Relaxed point defects in AgSbO3 (R-3)

Each is one defect in a periodic cell, named by the atoms that it adds and removes. Nearby atoms may have rearranged, and its site needn't be the most stable one. Unless it was free, the lattice is the bulk crystal's, which may come from another functional.

One interstitial H atom (Ag12HO36Sb12, charge +1), loosely relaxed in r2SCAN:
61
Lattice="2.6705 7.7089 -5.5919 -5.3409 6.1671 5.5919 5.3409 6.1671 5.5919" pbc="T T T"
O 3.735 9.054 -3.859
Sb 2.614 7.716 -2.936
O 2.086 6.224 -1.721
O 1.706 8.978 -1.685
O 4.713 10.82 -1.707
O -0.603 10.808 -1.591
Ag 0.051 6.135 -0.47
Ag 2.681 10.829 -0.523
Ag 5.349 12.355 0.435
Ag -0.085 3.114 0.455
Ag 2.614 7.71 0.472
Ag 0.026 12.359 0.491
O 1.114 10.537 1.542
O 0.558 7.665 1.619
O -1.665 9.54 1.614
O 3.731 9.492 1.614
O 6.423 10.578 1.637
O 3.31 12.336 1.616
O -2.053 12.352 1.615
O 1.026 14.193 1.627
O 6.305 14.186 1.639
O 0.942 4.89 1.684
O -1.71 5.959 1.719
O 3.695 6.012 1.723
O 3.735 15.222 1.705
Sb 0.017 9.284 2.635
Sb 2.623 4.687 2.737
Sb 5.378 9.269 2.719
Sb 2.713 10.787 2.743
Sb 2.689 13.876 2.711
Sb -2.716 4.633 2.82
Sb -0.063 6.198 2.85
Sb -2.646 10.822 2.805
Sb 0.061 15.499 2.792
Sb 5.337 15.439 2.899
O 1.635 9.498 3.822
O 4.355 10.588 3.848
O -0.919 10.658 3.785
O 1.997 12.341 3.79
O 1.601 5.953 3.913
O -0.644 7.822 3.864
O -3.688 9.53 3.901
O -0.998 14.068 3.915
O 4.286 14.078 3.917
O 1.668 15.154 3.9
O -1.094 4.912 3.969
O -3.733 5.904 4.003
O 4.731 7.812 3.963
H -0.51 13.222 4.054
Ag -2.748 7.729 5.068
Ag 2.628 7.752 5.116
Ag 2.632 16.979 5.092
Ag 0.556 11.585 5.346
Ag -0.133 8.92 5.953
Ag 2.641 13.892 6.053
O -2.048 9.311 7.244
O 3.268 9.256 7.333
O 0.654 13.821 7.333
O 0.902 10.966 7.427
Sb -0.051 12.366 8.528
O -1.148 11.074 9.576

One interstitial H atom (Ag12HO36Sb12, charge -1), loosely relaxed in r2SCAN:
61
Lattice="2.6705 7.7089 -5.5919 -5.3409 6.1671 5.5919 5.3409 6.1671 5.5919" pbc="T T T"
O 3.697 9.015 -3.89
Sb 2.67 7.723 -2.77
O 4.693 10.872 -1.754
O 2.073 6.188 -1.608
O 1.67 9.03 -1.578
O -0.647 10.852 -1.617
Ag -0.014 6.146 -0.517
Ag 2.711 10.912 -0.461
H 4.873 13.659 -0.081
Ag -0.081 2.972 0.461
Ag 2.609 7.76 0.505
Ag -0.008 12.346 0.45
Ag 5.41 12.285 0.64
O 0.932 4.856 1.524
O -1.712 5.921 1.601
O 3.716 5.95 1.559
O 0.501 7.717 1.559
O -1.724 9.547 1.662
O 3.644 9.532 1.68
O 1.009 10.588 1.694
O 6.351 10.589 1.705
O -2.072 12.323 1.726
O 3.272 12.308 1.734
O 0.979 14.116 1.707
O 6.326 14.108 1.818
O 3.697 15.211 1.773
Sb 2.621 4.638 2.601
Sb -2.728 4.618 2.725
Sb -0.073 6.167 2.713
Sb -0.05 9.246 2.708
Sb 5.3 9.25 2.756
Sb 2.641 13.879 2.791
Sb -2.694 10.803 2.881
Sb 2.623 10.791 2.878
Sb -0.015 15.436 2.852
Sb 5.321 15.422 2.955
O 1.633 5.998 3.675
O -1.078 4.866 3.847
O -0.681 7.715 3.833
O -3.72 5.927 3.886
O 4.659 7.726 3.893
O 1.581 9.431 3.898
O -3.753 9.47 3.912
O -1.026 10.507 3.93
O 1.64 15.199 3.939
O 4.287 10.512 3.951
O 2.008 12.357 3.954
O -1.047 14.136 3.963
O 4.242 14.109 4.009
Ag -2.695 7.692 5.127
Ag 2.531 7.661 5.127
Ag -0.047 12.328 5.124
Ag 2.582 17.087 5.127
Ag 0.032 9.169 6.038
Ag 2.633 13.916 6.05
O -2.084 9.198 7.19
O 0.956 11.029 7.243
O 3.232 9.191 7.304
O 0.589 13.872 7.264
Sb -0.044 12.34 8.4
O -1.111 11.013 9.397
